Relaxed point defects in Ag5GeO4 (P21/c)

Each is one defect in a periodic cell, named by the atoms that it adds and removes. Nearby atoms may have rearranged, and its site needn't be the most stable one. Unless it was free, the lattice is the bulk crystal's, which may come from another functional.

O in place of one Ag atom (Ag39Ge8O33, charge +2, atomic moments summing to 2.9 μB), relaxed in r2SCAN:
80
Lattice="-6.1898 0 9.1359 6.6758 0 9.1607 -6.4328 9.8925 -0.0124" pbc="T T T"
Ag -4.27 6.231 0.845
O -1.602 3.669 1.229
O 0.186 0.601 1.825
Ge -3.077 3.85 2.219
Ge -6.401 8.75 2.258
O -3.269 5.591 2.632
O -4.939 8.272 3.137
Ag 1.133 1.535 3.603
O -2.954 2.904 3.726
Ag -2.023 0.88 3.788
Ag -1.384 6.194 3.87
Ag -5.068 6.166 4.081
Ag -1.114 3.732 4.981
Ag -4.816 3.697 5.297
Ag -7.131 8.37 5.398
Ag -4.15 8.954 5.366
O -3.189 6.933 5.473
O 1.754 1.246 5.789
O -4.703 1.339 5.778
O -1.146 1.661 5.815
Ag -1.37 8.36 5.804
Ag -0.018 5.797 6.415
Ag -6.424 5.804 6.478
Ge 0.246 1.103 6.746
O -3.14 4.252 6.735
Ge -3.149 6.017 7.023
O -6.397 9.293 7.232
Ag 3.546 0.862 7.315
Ag -1.609 3.209 7.814
O -8.161 6.829 7.803
O -4.643 6.35 7.947
O -1.657 6.44 7.891
Ag -8.506 8.956 8.118
O -6.176 2.058 8.227
O 0.331 2.091 8.246
Ag 1.333 4.068 8.278
O -2.691 1.072 8.447
Ag -5.161 4.083 8.41
Ag -11.156 8.557 8.478
Ag -4.543 8.691 8.503
Ag -1.756 8.628 8.687
Ag -4.372 1.047 9.642
Ag 2.139 1.267 9.648
Ag 4.922 1.244 9.823
Ag -7.291 5.883 9.818
Ag -1.302 1.101 9.987
Ag -0.722 5.714 9.978
O 0.044 7.772 9.955
O -6.227 7.845 10.119
O -1.356 3.568 10.269
O -4.306 3.237 10.44
Ag -4.453 6.455 10.389
O 2.126 3.383 10.485
Ag -9.396 8.764 10.87
Ag -3.111 9.06 11.037
O 0.28 0.68 11.249
Ge -2.83 3.774 11.28
O -2.903 5.538 11.588
Ge -6.207 8.814 11.618
Ag -5.926 4.206 11.779
Ag 0.431 3.98 11.91
O -7.741 8.562 12.512
O -1.183 8.633 12.451
Ag 1.818 1.459 12.638
O -4.747 8.519 12.579
O -2.736 2.896 12.833
Ag -2.052 0.801 12.903
Ag -1.211 6.131 13.026
Ag -4.777 6.315 13.251
Ag -0.959 3.693 14.238
Ag -4.486 3.804 14.322
O -2.975 7.119 14.522
Ag -3.597 9.213 14.755
O -1.015 1.523 14.973
O -2.759 4.428 15.775
Ge 0.473 1.105 15.865
Ge -2.867 6.187 16.028
O -6.072 9.257 16.239
O -4.372 6.338 17.014
Ag -1.28 3.519 17.128

O in place of one Ag atom (Ag39Ge8O33, charge -2, atomic moments summing to 0.9 μB), relaxed in r2SCAN:
80
Lattice="-6.1898 0 9.1359 6.6758 0 9.1607 -6.4328 9.8925 -0.0124" pbc="T T T"
Ag -3.853 6.624 0.877
O -1.598 3.572 1.326
O 0.034 0.716 2.107
Ge -3.104 3.824 2.279
Ge -6.416 8.848 2.39
O -3.136 5.573 2.649
O -4.958 8.453 3.319
Ag -2.211 0.818 3.771
O -3.03 2.874 3.771
Ag -1.314 6.142 3.918
Ag -4.947 6.287 4.004
Ag -1.16 3.732 5.15
Ag -4.815 3.886 5.232
O -3.086 6.946 5.468
Ag -3.922 8.997 5.482
O -1.072 1.562 5.734
Ag -7.805 8.512 5.66
O 1.834 1.288 5.827
O -4.832 1.615 5.831
Ag -6.376 6.037 6.344
Ag 0.076 5.927 6.38
O -2.97 4.202 6.62
Ge 0.294 1.083 6.743
Ge -3.004 5.949 6.955
O -6.23 9.227 7.081
O -9.593 9.495 7.242
Ag -2.886 1.873 7.323
Ag 3.518 0.981 7.432
O -8.076 6.47 7.84
O -4.535 6.264 7.862
O -1.579 6.474 7.875
Ag -5.266 4.119 8.233
O 0.37 2.01 8.264
Ag 1.124 4.046 8.286
O -6.145 2.096 8.38
Ag -4.466 8.705 8.443
Ag -1.677 8.644 8.578
Ag -11.045 8.741 8.632
Ag -8.08 8.765 8.697
Ag -4.286 1.396 9.721
Ag -1.46 1.467 9.738
Ag 2.13 1.245 9.75
Ag 4.94 1.178 9.884
Ag -7.118 5.776 9.938
Ag -0.568 5.837 9.948
O -6.296 7.874 9.929
O 0.241 7.928 10.015
Ag -4.206 6.389 10.102
O -4.276 3.608 10.402
O -1.287 3.727 10.39
O 2.135 3.424 10.482
Ag -3.045 8.931 10.926
Ag -9.448 9.257 11.062
O 0.301 0.65 11.154
Ge -2.788 3.968 11.315
Ge -6.189 8.782 11.455
O -2.882 5.712 11.717
Ag -5.95 3.999 11.93
Ag 0.473 4.075 11.929
O -4.733 8.344 12.381
O -7.663 8.461 12.418
O -1.264 8.535 12.436
Ag -4.55 1.46 12.611
O -2.778 2.998 12.818
Ag 1.361 1.429 12.873
Ag -1.669 1.007 12.965
Ag -1.061 6.228 13.02
Ag -4.709 6.158 13.18
Ag -0.93 3.804 14.265
Ag -4.568 3.711 14.43
Ag -3.963 9.081 14.458
O -2.945 6.919 14.555
Ag -7.14 8.563 14.578
O -1.054 1.67 15.129
O -2.713 4.257 15.703
Ge 0.43 1.22 15.998
Ge -2.846 6.009 16.07
O -6.096 9.351 16.285
O -4.318 6.147 17.092
Ag -1.644 3.56 17.449

O in place of one Ge atom (Ag40Ge7O33, charge +2), loosely relaxed in r2SCAN:
80
Lattice="-6.1898 0 9.1359 6.6758 0 9.1607 -6.4328 9.8925 -0.0124" pbc="T T T"
Ag -4.281 6.365 0.837
O -1.624 3.694 1.231
O 0.054 0.658 1.966
Ge -3.102 3.845 2.255
Ge -6.458 8.801 2.298
O -3.236 5.606 2.57
O -4.986 8.367 3.188
Ag -2.186 0.847 3.666
O -2.957 2.933 3.776
Ag -1.388 6.232 3.89
Ag -4.885 6.264 4.131
Ag -1.168 3.713 5.036
O -3.002 7.155 5.2
Ag -4.764 3.846 5.382
Ag -4.101 8.949 5.375
Ag -7.816 8.543 5.623
O 1.774 1.234 5.729
O -1.181 1.552 5.826
Ag -1.356 8.325 5.825
O -4.712 1.527 5.862
Ag 0.074 5.799 6.348
Ag -6.366 6.086 6.399
Ge 0.283 1.055 6.71
O -2.874 4.467 6.839
O -6.252 9.201 7.05
O -2.901 5.799 7.204
Ag 3.533 0.784 7.305
Ag -2.869 0.929 7.264
O -1.712 6.16 7.791
O -8.154 6.547 7.828
Ag -1.352 3.418 8.027
O 0.405 2.008 8.221
O -6.134 1.959 8.342
Ag -5.56 4.015 8.259
O -5.208 6.096 8.267
Ag 1.428 4.05 8.425
Ag -4.528 8.414 8.387
Ag -10.928 8.74 8.423
Ag -1.695 8.539 8.607
Ag -8.107 8.712 8.59
Ag 2.151 1.095 9.644
Ag -4.247 1.3 9.627
Ag 4.938 1.154 9.817
Ag -1.464 1.246 9.871
O 0.11 7.845 9.937
Ag -7.159 5.88 10.032
Ag -4.131 6.129 10.031
O -6.417 7.906 10.015
Ag -0.584 5.807 10.103
O -4.197 3.464 10.401
O -1.236 3.702 10.42
O 2.132 3.284 10.544
Ag -3.096 8.798 10.921
Ag -9.487 9.006 10.944
O 0.403 0.683 11.122
Ge -2.753 3.885 11.362
Ge -6.208 8.835 11.515
O -2.879 5.649 11.703
Ag -5.947 4.004 11.83
Ag 0.52 4.045 12.039
O -4.761 8.315 12.402
O -1.277 8.564 12.417
Ag -4.646 1.445 12.532
O -7.684 8.704 12.515
Ag 1.538 1.454 12.811
Ag -1.824 0.93 12.893
O -2.712 2.938 12.869
Ag -4.755 6.158 13.132
Ag -1.065 6.224 13.076
Ag -4.56 3.677 14.344
Ag -0.915 3.807 14.372
O -2.952 7.034 14.496
Ag -3.963 9.075 14.486
O -1.015 1.622 15.071
O -2.826 4.352 15.67
Ge 0.457 1.14 15.923
Ge -2.891 6.111 16.021
O -5.97 9.247 16.08
O -4.402 6.383 16.963
Ag -1.806 3.48 17.394

O in place of one Ge atom (Ag40Ge7O33, charge +4), loosely relaxed in r2SCAN:
80
Lattice="-6.1898 0 9.1359 6.6758 0 9.1607 -6.4328 9.8925 -0.0124" pbc="T T T"
O -1.586 3.506 1.236
Ag -4.773 6.487 1.278
O 0.005 0.65 2.034
Ge -3.072 3.864 2.168
O -3.078 5.648 2.359
Ge -6.496 8.802 2.4
O -4.976 8.329 3.216
Ag 1.443 1.553 3.425
O -3.031 3.01 3.747
Ag -2.063 0.916 3.839
Ag -1.487 6.213 3.959
Ag -4.918 6.241 4.165
Ag -1.156 3.693 5.005
Ag -4.832 3.732 5.222
O -3.164 7.274 5.168
Ag -4.116 9.121 5.269
Ag -7.493 8.436 5.593
O 1.736 1.29 5.778
O -4.696 1.376 5.774
O -1.224 1.619 5.97
Ag -1.498 8.163 6.016
Ag -6.434 5.737 6.396
Ag 0.054 5.719 6.432
Ge 0.273 1.103 6.797
O -3.254 4.47 6.913
O -3.408 5.799 7.24
O -6.239 9.255 7.2
Ag 3.577 0.803 7.329
Ag -2.945 0.935 7.349
O -8.014 6.516 7.799
O -1.164 6.85 7.765
Ag -1.522 3.469 7.896
O -4.575 5.989 7.954
O -6.232 1.883 8.209
O 0.361 2.099 8.28
Ag 1.326 4.097 8.342
Ag -5.229 3.846 8.375
Ag -10.944 8.653 8.39
Ag -4.393 8.66 8.459
Ag -8.073 8.667 8.561
Ag -1.594 8.655 8.819
Ag 2.125 1.261 9.645
Ag -0.935 5.698 9.573
Ag -4.347 1.19 9.674
Ag -1.485 1.213 9.802
Ag 4.897 1.229 9.881
Ag -7.307 5.82 9.917
O -6.162 7.799 10.044
O 0.133 7.814 10.061
O -1.326 3.504 10.34
Ag -4.434 6.509 10.437
O -4.342 3.383 10.456
O 2.101 3.424 10.488
Ag -9.448 8.944 10.901
O 0.301 0.656 11.147
Ag -3.105 9.079 11.063
Ge -2.819 3.837 11.262
O -2.773 5.617 11.441
Ge -6.2 8.815 11.546
Ag -5.988 4.201 11.839
Ag 0.435 4.179 11.854
Ag 1.802 1.505 12.54
O -4.75 8.379 12.488
O -1.285 8.527 12.537
O -7.709 8.606 12.483
Ag -1.858 0.891 12.784
O -2.789 2.936 12.815
Ag -1.177 6.145 13.063
Ag -4.77 6.235 13.262
Ag -0.985 3.645 14.194
Ag -4.537 3.743 14.366
O -2.965 6.977 14.604
Ag -3.765 9.057 14.556
O -1.027 1.451 14.917
Ge 0.454 1.014 15.796
O -2.836 4.299 15.812
O -5.996 9.131 16.031
Ge -2.85 6.059 16.133
Ag -1.332 3.395 17.101
O -4.296 6.298 17.174

O in place of one Ge atom (Ag40Ge7O33, charge -2), loosely relaxed in r2SCAN:
80
Lattice="-6.1898 0 9.1359 6.6758 0 9.1607 -6.4328 9.8925 -0.0124" pbc="T T T"
Ag -4.621 6.382 1.118
O -1.65 3.169 1.251
O 0.09 0.629 1.901
Ge -3.037 3.791 2.178
O -2.845 5.577 2.181
Ge -6.484 8.796 2.261
O -5.028 8.339 3.145
Ag 1.316 1.483 3.511
Ag -2.228 0.868 3.728
O -3.006 3.026 3.784
Ag -1.366 6.272 3.862
Ag -4.85 6.315 4.141
Ag -1.138 3.774 4.999
O -3.065 7.292 5.004
Ag -4.1 9.118 5.268
Ag -4.666 3.983 5.462
Ag -7.87 8.507 5.645
O 1.731 1.382 5.77
O -1.206 1.612 5.814
Ag -1.415 8.362 5.787
O -4.685 1.673 5.925
Ag 0.065 5.901 6.23
Ag -6.31 6.069 6.434
Ge 0.238 1.122 6.732
O -2.729 4.436 6.722
O -6.272 9.253 6.982
Ag -2.894 0.804 7.157
Ag 3.565 0.696 7.284
O -2.848 5.724 7.371
O -1.534 6.126 7.828
O -8.19 6.646 7.761
O 0.349 2.029 8.258
Ag 1.141 4.101 8.304
O -6.035 1.817 8.406
Ag -1.966 3.258 8.351
Ag -5.637 3.916 8.377
Ag -4.517 8.519 8.383
Ag -10.9 8.646 8.414
O -5.486 5.997 8.484
Ag -1.735 8.345 8.535
Ag -8.123 8.749 8.615
Ag -4.122 1.202 9.601
Ag 2.189 1.243 9.583
Ag 4.95 0.966 9.706
Ag -7.249 6.031 9.928
O 0.157 7.8 9.924
O -6.292 8.252 9.869
Ag -1.357 1.175 9.985
Ag -4.061 6.085 9.988
Ag -0.731 5.734 10.052
O -1.233 3.522 10.54
O 2.106 3.455 10.505
O -4.168 3.217 10.633
Ag -3.074 8.871 10.836
Ag -9.453 8.963 11.005
O 0.586 0.846 11.227
Ge -2.729 3.795 11.488
Ge -6.102 8.974 11.457
Ag -6.038 4.09 11.698
O -2.799 5.585 11.66
Ag 0.597 4.151 12.049
O -4.69 8.315 12.311
O -1.296 8.562 12.389
O -7.583 8.799 12.415
Ag -1.869 0.927 12.986
Ag 1.501 1.523 12.991
Ag -4.746 6.143 13.004
O -2.609 2.985 13.057
Ag -1.005 6.225 13.082
Ag -4.545 3.752 14.326
Ag -0.806 3.823 14.399
Ag -4.023 8.98 14.415
O -2.953 6.944 14.463
O -0.969 1.656 15.148
O -2.75 4.317 15.724
Ge 0.512 1.125 15.944
O -5.873 9.228 15.936
Ge -2.912 6.071 16.022
O -4.429 6.282 16.956
Ag -1.872 3.491 17.49

O in place of one Ge atom (Ag40Ge7O33, charge +1, atomic moments summing to 2.8 μB), loosely relaxed in r2SCAN:
80
Lattice="-6.1898 0 9.1359 6.6758 0 9.1607 -6.4328 9.8925 -0.0124" pbc="T T T"
Ag -4.218 6.401 0.817
O -1.619 3.651 1.228
O 0.051 0.662 2
Ge -3.083 3.84 2.251
Ge -6.459 8.803 2.3
O -3.189 5.607 2.55
O -4.978 8.351 3.168
Ag -2.211 0.83 3.682
O -2.96 2.937 3.78
Ag -1.38 6.209 3.896
Ag -4.884 6.277 4.104
Ag -1.149 3.683 5.013
O -3.06 7.2 5.191
Ag -4.083 9.022 5.274
Ag -4.74 3.905 5.387
Ag -7.85 8.531 5.638
O 1.781 1.268 5.726
O -1.172 1.536 5.809
Ag -1.395 8.303 5.835
O -4.724 1.605 5.885
Ag 0.057 5.768 6.327
Ag -6.362 6.102 6.401
Ge 0.292 1.048 6.698
O -2.97 4.44 6.916
O -6.236 9.188 7.014
Ag -2.882 0.91 7.221
Ag 3.534 0.731 7.318
O -2.947 5.788 7.286
O -1.711 6.119 7.824
O -8.191 6.554 7.82
Ag -1.338 3.437 7.995
O 0.403 2.003 8.209
Ag -5.58 3.939 8.27
O -6.121 1.875 8.374
Ag 1.408 4.067 8.435
O -5.389 6.025 8.408
Ag -4.542 8.51 8.444
Ag -10.951 8.735 8.412
Ag -1.724 8.465 8.61
Ag -8.144 8.725 8.567
Ag -4.205 1.279 9.608
Ag 2.177 1.154 9.663
Ag 4.949 1.101 9.804
Ag -1.426 1.257 9.843
O 0.125 7.863 9.931
Ag -7.175 5.933 9.978
O -6.434 8.007 9.972
Ag -0.519 5.801 10.108
Ag -4.137 6.172 10.069
O -4.167 3.393 10.449
O -1.198 3.694 10.423
O 2.132 3.319 10.547
Ag -3.09 8.843 10.925
Ag -9.463 9.043 10.948
O 0.438 0.724 11.159
Ge -2.719 3.88 11.358
Ge -6.204 8.87 11.507
O -2.846 5.643 11.691
Ag -5.949 4.031 11.786
Ag 0.535 4.031 12.06
O -4.762 8.294 12.366
O -1.27 8.539 12.421
Ag -4.614 1.475 12.509
O -7.668 8.72 12.512
Ag -1.806 0.938 12.92
Ag 1.493 1.451 12.889
O -2.644 2.966 12.89
Ag -4.753 6.148 13.11
Ag -1.046 6.214 13.074
Ag -4.549 3.683 14.313
Ag -0.892 3.814 14.395
Ag -3.985 9.054 14.445
O -2.954 7.008 14.483
O -1.027 1.638 15.111
O -2.826 4.336 15.675
Ge 0.456 1.128 15.923
Ge -2.911 6.093 16.009
O -5.944 9.232 15.986
O -4.427 6.358 16.946
Ag -1.847 3.44 17.406

O in place of one Ge atom (Ag40Ge7O33, charge +3, atomic moments summing to 0.9 μB), loosely relaxed in r2SCAN:
80
Lattice="-6.1898 0 9.1359 6.6758 0 9.1607 -6.4328 9.8925 -0.0124" pbc="T T T"
O -1.581 3.506 1.25
Ag -4.757 6.45 1.24
O -0.001 0.644 2.032
Ge -3.067 3.862 2.179
O -3.071 5.641 2.382
Ge -6.489 8.794 2.392
O -4.98 8.35 3.23
Ag 1.427 1.541 3.435
Ag -2.075 0.91 3.823
O -3.027 3.004 3.756
Ag -1.469 6.235 3.965
Ag -4.898 6.261 4.158
Ag -1.17 3.703 5.004
Ag -4.833 3.748 5.216
O -3.132 7.306 5.171
Ag -4.087 9.148 5.271
Ag -7.489 8.444 5.577
O 1.745 1.311 5.781
O -4.695 1.4 5.795
O -1.216 1.608 5.943
Ag -1.49 8.171 6.039
Ag 0.063 5.709 6.423
Ag -6.441 5.753 6.374
Ge 0.275 1.102 6.784
O -3.294 4.42 6.978
O -6.23 9.254 7.179
Ag 3.58 0.812 7.338
Ag -2.939 0.936 7.347
O -3.43 5.771 7.256
O -8.021 6.518 7.79
O -1.176 6.833 7.76
Ag -1.49 3.486 7.894
O -4.6 6.006 7.955
O -6.246 1.863 8.232
O 0.358 2.099 8.267
Ag 1.355 4.09 8.339
Ag -5.306 3.865 8.39
Ag -10.936 8.65 8.39
Ag -4.395 8.643 8.454
Ag -8.075 8.674 8.557
Ag -1.617 8.635 8.83
Ag -0.906 5.698 9.586
Ag -4.352 1.188 9.667
Ag 2.116 1.246 9.653
Ag -1.505 1.228 9.792
Ag 4.882 1.216 9.893
Ag -7.302 5.829 9.919
O -6.163 7.809 10.026
O 0.14 7.809 10.053
O -1.314 3.524 10.357
Ag -4.428 6.483 10.428
O -4.325 3.374 10.469
O 2.116 3.411 10.488
Ag -9.467 8.936 10.884
O 0.296 0.669 11.124
Ag -3.115 9.065 11.071
Ge -2.811 3.838 11.281
O -2.776 5.611 11.495
Ge -6.203 8.823 11.521
Ag -5.98 4.203 11.837
Ag 0.457 4.168 11.868
O -4.772 8.408 12.49
O -1.284 8.517 12.523
O -7.712 8.612 12.454
Ag 1.758 1.48 12.591
Ag -1.866 0.874 12.781
O -2.781 2.918 12.826
Ag -1.146 6.14 13.061
Ag -4.77 6.259 13.256
Ag -0.975 3.641 14.201
Ag -4.536 3.753 14.347
O -2.949 6.977 14.577
Ag -3.754 9.066 14.551
O -1.019 1.448 14.918
Ge 0.454 1.02 15.811
O -2.822 4.301 15.781
O -5.988 9.132 16.025
Ge -2.845 6.062 16.106
Ag -1.381 3.399 17.147
O -4.306 6.304 17.12

O in place of one Ge atom (Ag40Ge7O33, charge -1, atomic moments summing to 0.9 μB), relaxed in r2SCAN:
80
Lattice="-6.1898 0 9.1359 6.6758 0 9.1607 -6.4328 9.8925 -0.0124" pbc="T T T"
Ag -4.597 6.38 1.103
O -1.64 3.201 1.273
O 0.119 0.619 1.892
Ge -3.04 3.806 2.197
O -2.851 5.595 2.225
Ge -6.474 8.791 2.278
O -5.015 8.333 3.165
Ag 1.336 1.469 3.51
Ag -2.221 0.877 3.724
O -3.01 3.032 3.804
Ag -1.356 6.248 3.872
Ag -4.844 6.293 4.128
Ag -1.09 3.738 4.953
O -3.031 7.201 5.15
Ag -4.711 3.957 5.431
Ag -4.129 9.03 5.36
Ag -7.873 8.501 5.655
O 1.745 1.366 5.775
O -1.204 1.62 5.831
Ag -1.376 8.373 5.776
O -4.681 1.658 5.926
Ag 0.093 5.884 6.219
Ag -6.319 6.059 6.424
Ge 0.248 1.122 6.734
O -2.75 4.503 6.683
O -6.264 9.252 6.986
Ag -2.907 0.766 7.14
Ag 3.552 0.752 7.298
O -2.836 5.771 7.262
O -1.602 6.146 7.782
O -8.192 6.639 7.774
Ag -1.926 3.191 8.249
O 0.333 2.037 8.26
Ag 1.145 4.099 8.322
O -6.055 1.849 8.397
Ag -5.625 3.937 8.373
Ag -4.524 8.534 8.407
Ag -10.906 8.645 8.42
O -5.42 6.022 8.451
Ag -1.722 8.423 8.54
Ag -8.119 8.751 8.614
Ag -4.128 1.212 9.587
Ag 2.172 1.238 9.614
Ag 4.949 1.003 9.736
Ag -7.219 6.008 9.911
O 0.137 7.793 9.934
O -6.317 8.226 9.891
Ag -1.368 1.192 9.989
Ag -4.072 6.136 10.026
Ag -0.71 5.767 10.077
O 2.111 3.456 10.512
O -1.233 3.614 10.468
O -4.147 3.252 10.559
Ag -3.08 8.883 10.855
Ag -9.466 8.964 10.986
O 0.536 0.831 11.241
Ge -2.725 3.813 11.449
Ge -6.133 8.959 11.476
Ag -6.004 4.075 11.668
O -2.809 5.596 11.691
Ag 0.58 4.131 12.047
O -4.711 8.311 12.319
O -1.289 8.581 12.404
O -7.615 8.745 12.439
Ag -1.91 0.886 12.992
Ag 1.531 1.52 12.97
O -2.607 2.961 12.998
Ag -4.743 6.131 13.006
Ag -1.016 6.221 13.095
Ag -4.519 3.736 14.323
Ag -0.833 3.812 14.387
Ag -4.037 8.974 14.416
O -2.967 6.947 14.478
O -0.972 1.64 15.12
O -2.754 4.314 15.728
Ge 0.505 1.135 15.942
Ge -2.914 6.068 16.033
O -5.884 9.233 15.972
O -4.439 6.273 16.961
Ag -1.843 3.507 17.496
